Relaxed point defects in TbFeAl (Amm2)

Each is one defect in a periodic cell, named by the atoms that it adds and removes. Nearby atoms may have rearranged, and its site needn't be the most stable one. Unless it was free, the lattice is the bulk crystal's, which may come from another functional.

One Tb vacancy (Al16Fe16Tb15), relaxed in r2SCAN:
47
Lattice="-8.6482 -2.7372 -4.7235 -8.6482 2.7372 4.7235 0 5.4744 -9.4471" pbc="T T T"
Tb -6.215 2.737 -11.36
Tb -11.259 2.743 -11.085
Tb -7.012 5.449 -9.451
Al -8.653 2.737 -9.42
Al -12.937 4.082 -8.676
Al -4.292 4.096 -8.667
Fe -6.577 2.74 -7.851
Fe -10.726 2.734 -7.833
Fe -8.654 1.448 -7.084
Fe -8.651 4.017 -7.086
Tb -11.261 -0.024 -6.319
Al -4.36 2.746 -6.346
Al -13.001 2.753 -6.339
Tb -11.324 5.496 -6.313
Tb -6.124 -0.192 -6.236
Tb -6.104 5.651 -6.242
Tb -7.046 2.738 -4.788
Tb -1.621 2.724 -4.761
Al -8.666 0.084 -4.655
Tb -10.28 2.746 -4.747
Tb -15.715 2.755 -4.74
Al -8.672 5.39 -4.661
Al -13.029 4.143 -3.951
Al -4.34 4.141 -3.955
Al -12.999 1.34 -3.939
Al -4.344 1.333 -3.944
Fe -10.736 0.026 -3.136
Fe -6.586 0.088 -3.095
Fe -6.601 5.384 -3.102
Fe -10.765 5.452 -3.129
Fe -8.686 -1.12 -2.322
Fe -8.667 1.327 -2.338
Fe -8.684 4.142 -2.348
Fe -8.703 6.594 -2.331
Al -12.954 -0.007 -1.603
Al -4.271 -0.012 -1.588
Tb -11.339 2.735 -1.61
Tb -6.011 2.73 -1.607
Tb -10.23 0.014 -0.011
Tb -1.215 -0.008 -0.013
Al -8.663 2.735 -0.019
Al -12.948 1.393 0.782
Al -4.268 1.375 0.782
Fe -6.561 2.729 1.527
Fe -10.718 2.737 1.624
Fe -8.67 1.44 2.242
Fe -8.681 4.04 2.243

One Fe vacancy (Al16Fe15Tb16, net moment 1.8 μB), relaxed in r2SCAN:
47
Lattice="-8.6482 -2.7372 -4.7235 -8.6482 2.7372 4.7235 0 5.4744 -9.4471" pbc="T T T"
Tb -11.28 2.724 -11.025
Tb -6.016 2.724 -11.025
Al -8.648 2.716 -9.379
Al -12.961 4.073 -8.649
Al -4.336 4.073 -8.649
Fe -10.785 2.641 -7.868
Fe -6.511 2.641 -7.868
Fe -8.648 -1.382 -7.057
Fe -8.648 1.318 -7.129
Tb -11.262 0.001 -6.328
Tb -6.035 0.001 -6.328
Al -12.94 2.73 -6.322
Al -4.357 2.73 -6.322
Tb -11.213 5.473 -6.315
Tb -6.083 5.473 -6.315
Al -8.648 -0.003 -4.664
Tb -15.691 2.738 -4.733
Tb -10.234 2.722 -4.717
Tb -7.062 2.722 -4.717
Tb -1.605 2.738 -4.733
Al -8.648 5.57 -4.563
Al -12.958 1.336 -3.928
Al -4.338 1.336 -3.928
Al -12.93 4.114 -3.94
Al -4.366 4.114 -3.94
Fe -10.729 0.004 -3.09
Fe -6.567 0.004 -3.09
Fe -10.741 5.473 -3.091
Fe -6.555 5.473 -3.091
Fe -8.648 1.291 -2.362
Fe -8.648 4.188 -2.351
Fe -8.648 -1.268 -2.331
Fe -8.648 6.758 -2.315
Al -12.975 -0.013 -1.587
Al -4.321 -0.013 -1.587
Tb -11.277 2.741 -1.595
Tb -6.019 2.741 -1.595
Tb -10.252 0.012 -0.059
Tb -7.045 0.012 -0.059
Tb -15.689 0.018 0.018
Tb -1.607 0.018 0.018
Al -8.648 2.746 0.039
Al -12.971 1.383 0.807
Al -4.326 1.383 0.807
Fe -10.739 2.716 1.62
Fe -6.558 2.716 1.62
Fe -8.648 1.617 2.418

One Al vacancy (Al15Fe16Tb16), relaxed in r2SCAN:
47
Lattice="-8.6482 -2.7372 -4.7235 -8.6482 2.7372 4.7235 0 5.4744 -9.4471" pbc="T T T"
Tb -6.046 2.709 -11.071
Tb -11.265 2.735 -11.01
Al -8.651 2.731 -9.392
Tb -7.012 5.439 -9.427
Tb -1.637 5.439 -9.425
Al -12.972 4.074 -8.649
Fe -10.734 2.734 -7.815
Fe -6.626 2.653 -7.75
Fe -8.681 1.446 -7.055
Fe -8.638 3.991 -7.055
Al -4.324 2.771 -6.351
Tb -11.256 -0.007 -6.313
Tb -6.032 0 -6.313
Al -12.972 2.733 -6.306
Tb -11.25 5.447 -6.348
Tb -6.031 5.471 -6.287
Al -8.656 -0.025 -4.661
Tb -15.699 2.738 -4.719
Tb -10.246 2.738 -4.719
Tb -7.062 2.728 -4.713
Tb -1.587 2.728 -4.712
Al -8.645 5.468 -4.669
Al -4.324 1.343 -3.928
Al -12.972 1.357 -3.922
Al -4.324 4.121 -3.914
Al -12.972 4.219 -3.93
Fe -10.735 -0.014 -3.096
Fe -6.561 -0.019 -3.081
Fe -6.562 5.472 -3.091
Fe -10.67 5.391 -3.027
Fe -8.653 -1.276 -2.321
Fe -8.637 1.228 -2.319
Fe -8.615 4.185 -2.332
Fe -8.659 6.729 -2.331
Al -12.972 0.003 -1.578
Al -4.324 0.012 -1.594
Tb -11.265 2.736 -1.589
Tb -6.039 2.73 -1.589
Tb -15.723 -0.001 -0.001
Tb -10.221 -0.001 -0.001
Al -8.64 2.712 0.063
Al -12.972 1.387 0.79
Al -4.324 1.418 0.792
Fe -10.735 2.717 1.643
Fe -6.562 2.723 1.627
Fe -8.644 1.461 2.403
Fe -8.659 3.965 2.404
